Relaxed structures: In0.5625Ga0.4375As/In0.5Al0.5As0.75P0.25 on InP(001)

Each layer is strained to the substrate's lattice, and an alloy is one quasirandom cell.

A superlattice of the two layers (Al12As43Ga11In25P5), relaxed in r2SCAN:
96
Lattice="8.3226 0 0 0 8.3226 0 0 0 34.9465" pbc="T T T"
Ga 4.207 4.197 0.785
In 8.283 4.195 0.775
In 4.188 8.293 0.843
In 8.284 8.28 0.808
As 2.174 4.242 2.18
As 6.154 4.179 2.303
As 2.066 8.23 2.357
As 6.245 8.319 2.46
In 2.092 2.133 3.744
Ga 6.226 2.14 3.736
Ga 2.095 6.177 3.697
Ga 6.226 6.194 3.737
As 0.005 6.135 5.068
As 4.154 6.15 5.091
As 4.27 2.178 5.206
As 8.211 2.187 5.182
Ga 4.194 4.202 6.592
Ga 8.287 4.201 6.586
In 4.194 8.288 6.607
In 8.281 8.286 6.605
As 2.079 4.168 7.9
As 6.242 4.27 8.016
As 2.086 0.01 8.111
As 6.227 8.219 8.226
In 6.226 2.144 9.588
In 2.103 2.155 9.582
In 2.102 6.184 9.577
Ga 6.231 6.182 9.579
As 8.22 6.218 11.003
As 0.006 2.089 11.122
As 4.273 6.125 11.078
As 4.162 2.204 11.197
Ga 4.205 4.203 12.624
In 8.295 4.194 12.636
In 4.199 8.29 12.581
In 8.279 8.276 12.622
As 2.187 4.272 14.045
As 6.15 4.16 14.146
As 2.099 8.208 14.122
As 6.215 0.009 14.238
In 2.118 2.099 15.532
Ga 2.129 6.218 15.543
Ga 6.203 6.217 15.533
Ga 6.199 2.113 15.568
As 8.312 6.229 16.834
As 8.228 2.083 16.943
As 4.182 6.16 16.962
As 4.251 2.16 17.064
Al 4.197 4.189 18.447
In 8.286 4.192 18.471
In 4.228 8.29 18.51
In 8.25 8.28 18.472
As 2.195 4.253 19.871
As 6.124 4.173 19.971
As 2.07 8.236 19.985
P 6.248 8.313 20.074
Al 6.21 2.061 21.318
Al 6.214 6.262 21.32
In 2.125 2.116 21.407
Al 2.119 6.212 21.355
As 8.31 6.132 22.629
As 4.186 6.249 22.747
As 8.189 2.182 22.752
As 4.311 2.07 22.883
Al 8.235 4.198 24.142
Al 4.251 4.205 24.16
Al 4.245 8.275 24.184
In 8.251 8.281 24.151
As 2.074 4.174 25.384
P 6.25 4.287 25.508
As 2.185 8.311 25.505
P 6.141 8.202 25.618
In 6.208 2.113 26.918
In 2.116 2.115 27
In 2.067 6.208 27.041
Al 6.255 6.214 26.953
P 8.183 6.251 28.353
As 8.297 2.062 28.471
As 4.299 6.127 28.455
As 4.19 2.186 28.581
In 8.262 4.233 29.912
Al 4.21 4.199 29.968
In 8.226 8.241 29.966
In 4.236 8.28 29.968
As 2.163 4.289 31.329
As 2.082 8.204 31.435
As 6.148 4.164 31.481
P 6.218 8.317 31.572
In 2.107 2.115 32.817
Al 6.211 2.056 32.827
Al 2.114 6.215 32.846
Al 6.209 6.264 32.816
As 8.308 6.242 34.105
As 8.221 2.071 34.217
As 4.181 6.167 34.234
As 4.258 2.161 34.33
